Relaxed structures: P63mc ZnO(11-20) on F-43m ZnS(110)

2 cells of ZnO(11-20) on 3 of ZnS(110), with [0001] along [001]; the film is strained by +3.2% and +1.8% in the plane and −2.5% along its normal. The learned potential PET-MAD placed the film on the substrate, for up to three pairs of terminations. DFT then relaxed up to 6 Å on each side of the interface, with the rest of the substrate held and the rest of the film rigid, and the same atoms of each slab alone.

The interface (56 O, 30 S and 86 Zn atoms), relaxed in r2SCAN+rVV10:
172
Lattice="0 5.3705 0 -11.3925 0 0 0 0 53.76" pbc="T T F"
S -7.597 4.121 7.092
S -3.799 4.121 7.092
S -0.002 4.121 7.092
Zn -9.497 3.067 7.657
Zn -5.699 3.067 7.657
Zn -1.902 3.067 7.657
Zn -11.391 5.366 9.033
Zn -7.593 5.366 9.033
Zn -3.796 5.366 9.033
S -9.493 1.343 9.134
S -5.695 1.343 9.134
S -1.898 1.343 9.134
Zn -9.493 2.696 11.04
Zn -5.695 2.696 11.04
Zn -1.898 2.696 11.04
S -11.391 4.047 10.991
S -7.594 4.047 10.991
S -3.796 4.047 10.991
Zn -7.595 0 12.911
Zn -3.797 0 12.911
Zn 0 0 12.911
S -9.494 1.343 12.911
S -5.696 1.343 12.911
S -1.899 1.343 12.911
Zn -9.494 2.685 14.81
Zn -5.696 2.685 14.81
Zn -1.899 2.685 14.81
S -7.595 4.028 14.81
S -3.797 4.028 14.81
S 0 4.028 14.81
Zn -7.595 0 16.708
Zn -3.797 0 16.708
Zn 0 0 16.708
S -9.494 1.343 16.708
S -5.696 1.343 16.708
S -1.899 1.343 16.708
Zn -9.494 2.685 18.607
Zn -5.696 2.685 18.607
Zn -1.899 2.685 18.607
S -7.595 4.028 18.607
S -3.797 4.028 18.607
S 0 4.028 18.607
S -1.906 1.292 20.443
Zn -11.348 0.009 20.507
S -5.703 1.32 20.5
S -9.486 1.365 20.525
Zn -3.815 5.329 20.546
Zn -7.629 5.367 20.507
Zn -1.965 2.845 22.114
Zn -5.638 2.813 22.248
S -11.373 3.964 22.36
S -7.628 3.964 22.378
S -3.797 4.149 22.535
Zn -9.52 2.536 22.558
S -1.625 1.605 24.072
Zn -7.352 5.265 24.223
S -9.575 0.881 24.261
S -5.921 1.733 24.347
Zn -0.237 5.151 24.321
Zn -3.768 1.637 24.681
Zn -1.271 2.621 26.147
O -1.105 4.587 26.111
O -7.069 4.711 26.123
Zn -6.901 2.772 26.228
Zn -8.833 0.254 26.456
O -3.12 1.864 26.532
Zn -2.786 5.328 26.651
O -8.54 2.082 26.792
Zn -6.048 0.051 27.677
Zn -0.263 0.046 27.801
O -0.323 2.03 27.762
O -4.151 4.675 27.803
O -5.953 2.012 27.853
Zn -4.169 2.696 27.938
Zn -9.86 2.776 27.901
O -9.858 4.749 27.86
Zn -7.082 2.693 29.323
O -7.017 4.712 29.304
O -1.359 4.722 29.313
Zn -8.864 0.07 29.444
Zn -1.326 2.713 29.356
Zn -3.232 0.039 29.461
O -8.924 2.033 29.537
O -3.162 2.011 29.492
Zn -6.107 0.03 30.925
Zn -0.393 0.037 30.946
O -6.087 2.024 30.955
O -0.392 2.029 30.957
Zn -9.936 2.744 31.017
Zn -4.245 2.708 30.992
O -9.932 4.728 30.969
O -4.236 4.703 30.975
Zn -8.933 0.029 32.536
Zn -3.237 0.029 32.536
O -8.921 2.029 32.537
O -3.225 2.029 32.537
Zn -7.062 2.714 32.537
Zn -1.365 2.714 32.537
O -7.07 4.713 32.535
O -1.373 4.713 32.535
Zn -6.085 0.029 34.112
Zn -0.388 0.029 34.112
O -6.073 2.029 34.113
O -0.377 2.029 34.113
Zn -9.91 2.714 34.113
Zn -4.214 2.714 34.113
O -9.918 4.713 34.111
O -4.221 4.713 34.111
Zn -8.933 0.029 35.687
Zn -3.237 0.029 35.687
O -8.921 2.029 35.688
O -3.225 2.029 35.688
Zn -7.062 2.714 35.688
Zn -1.365 2.714 35.688
O -7.07 4.713 35.687
O -1.373 4.713 35.687
Zn -6.085 0.029 37.263
Zn -0.388 0.029 37.263
O -6.073 2.029 37.264
O -0.377 2.029 37.264
Zn -9.91 2.714 37.264
Zn -4.214 2.714 37.264
O -9.918 4.713 37.262
O -4.221 4.713 37.262
Zn -8.933 0.029 38.839
Zn -3.237 0.029 38.839
O -8.921 2.029 38.84
O -3.225 2.029 38.84
Zn -7.062 2.714 38.84
Zn -1.365 2.714 38.84
O -7.07 4.713 38.838
O -1.373 4.713 38.838
Zn -6.085 0.029 40.414
Zn -0.388 0.029 40.414
O -6.073 2.029 40.416
O -0.377 2.029 40.416
Zn -9.91 2.714 40.415
Zn -4.214 2.714 40.415
O -9.918 4.713 40.414
O -4.221 4.713 40.414
Zn -8.933 0.029 41.99
Zn -3.237 0.029 41.99
O -8.921 2.029 41.991
O -3.225 2.029 41.991
Zn -7.062 2.714 41.991
Zn -1.365 2.714 41.991
O -7.07 4.713 41.989
O -1.373 4.713 41.989
Zn -6.067 0.044 43.532
Zn -0.371 0.044 43.532
Zn -9.925 2.728 43.534
Zn -4.229 2.728 43.534
O -6.086 2.038 43.568
O -0.39 2.038 43.568
O -9.906 4.722 43.568
O -4.21 4.722 43.568
O -8.944 2.028 45.138
O -3.248 2.028 45.138
O -7.047 4.713 45.136
O -1.351 4.713 45.136
Zn -8.888 0.038 45.186
Zn -3.192 0.038 45.186
Zn -7.104 2.723 45.186
Zn -1.407 2.723 45.186
Zn -5.849 0.178 46.433
Zn -0.153 0.178 46.433
Zn -10.142 2.863 46.437
Zn -4.446 2.863 46.437
O -6.091 2.005 46.676
O -0.395 2.005 46.676
O -9.902 4.689 46.676
O -4.206 4.689 46.676

The strained slab of P63mc ZnO(11-20) alone (56 O and 56 Zn atoms), relaxed in r2SCAN+rVV10:
112
Lattice="0 5.3705 0 -11.3925 0 0 0 0 33.6" pbc="T T F"
O -8.938 1.982 6.603
O -3.242 1.982 6.603
O -7.053 4.668 6.602
O -1.357 4.668 6.602
Zn -8.698 0.155 6.845
Zn -3.002 0.155 6.845
Zn -7.292 2.84 6.843
Zn -1.596 2.84 6.843
Zn -6.042 0.015 8.092
Zn -0.345 0.015 8.092
O -6.095 2.006 8.143
O -0.398 2.006 8.143
Zn -9.95 2.699 8.094
Zn -4.253 2.699 8.094
O -9.896 4.691 8.143
O -4.199 4.691 8.143
Zn -8.916 0.018 9.748
Zn -3.22 0.018 9.748
O -8.933 2.013 9.711
O -3.236 2.013 9.711
Zn -7.075 2.703 9.748
Zn -1.379 2.703 9.748
O -7.058 4.699 9.71
O -1.362 4.699 9.71
Zn -6.082 0.009 11.283
Zn -0.385 0.009 11.283
O -6.07 2.005 11.293
O -0.374 2.005 11.293
Zn -9.91 2.694 11.284
Zn -4.214 2.694 11.284
O -9.921 4.69 11.293
O -4.225 4.69 11.293
Zn -8.933 0.01 12.857
Zn -3.236 0.01 12.857
O -8.921 2.01 12.858
O -3.225 2.01 12.858
Zn -7.062 2.695 12.858
Zn -1.365 2.695 12.858
O -7.069 4.694 12.857
O -1.373 4.694 12.857
Zn -6.085 0.01 14.433
Zn -0.388 0.01 14.433
O -6.073 2.01 14.434
O -0.376 2.01 14.434
Zn -9.91 2.695 14.434
Zn -4.213 2.695 14.434
O -9.918 4.694 14.432
O -4.221 4.694 14.432
Zn -8.933 0.01 16.009
Zn -3.236 0.01 16.009
O -8.921 2.01 16.01
O -3.225 2.01 16.01
Zn -7.062 2.695 16.01
Zn -1.365 2.695 16.01
O -7.069 4.694 16.008
O -1.373 4.694 16.008
Zn -6.085 0.01 17.584
Zn -0.388 0.01 17.584
O -6.073 2.01 17.586
O -0.376 2.01 17.586
Zn -9.91 2.695 17.585
Zn -4.213 2.695 17.585
O -9.918 4.694 17.584
O -4.221 4.694 17.584
Zn -8.933 0.01 19.16
Zn -3.236 0.01 19.16
O -8.921 2.01 19.161
O -3.225 2.01 19.161
Zn -7.062 2.695 19.161
Zn -1.365 2.695 19.161
O -7.069 4.694 19.16
O -1.373 4.694 19.16
Zn -6.085 0.01 20.736
Zn -0.388 0.01 20.736
O -6.073 2.01 20.737
O -0.376 2.01 20.737
Zn -9.91 2.695 20.737
Zn -4.213 2.695 20.737
O -9.918 4.694 20.735
O -4.221 4.694 20.735
Zn -8.933 0.01 22.311
Zn -3.236 0.01 22.311
O -8.921 2.01 22.313
O -3.225 2.01 22.313
Zn -7.062 2.695 22.312
Zn -1.365 2.695 22.312
O -7.069 4.694 22.311
O -1.373 4.694 22.311
Zn -6.067 0.025 23.853
Zn -0.371 0.025 23.853
O -6.086 2.019 23.89
O -0.389 2.019 23.89
Zn -9.925 2.709 23.855
Zn -4.228 2.709 23.855
O -9.906 4.703 23.889
O -4.21 4.703 23.889
Zn -8.888 0.019 25.508
Zn -3.192 0.019 25.508
O -8.944 2.009 25.46
O -3.248 2.009 25.46
Zn -7.104 2.704 25.508
Zn -1.407 2.704 25.508
O -7.047 4.693 25.458
O -1.351 4.693 25.458
Zn -5.849 0.159 26.755
Zn -0.153 0.159 26.755
Zn -10.142 2.844 26.759
Zn -4.446 2.844 26.759
O -6.091 1.986 26.998
O -0.394 1.986 26.998
O -9.902 4.67 26.997
O -4.206 4.67 26.997
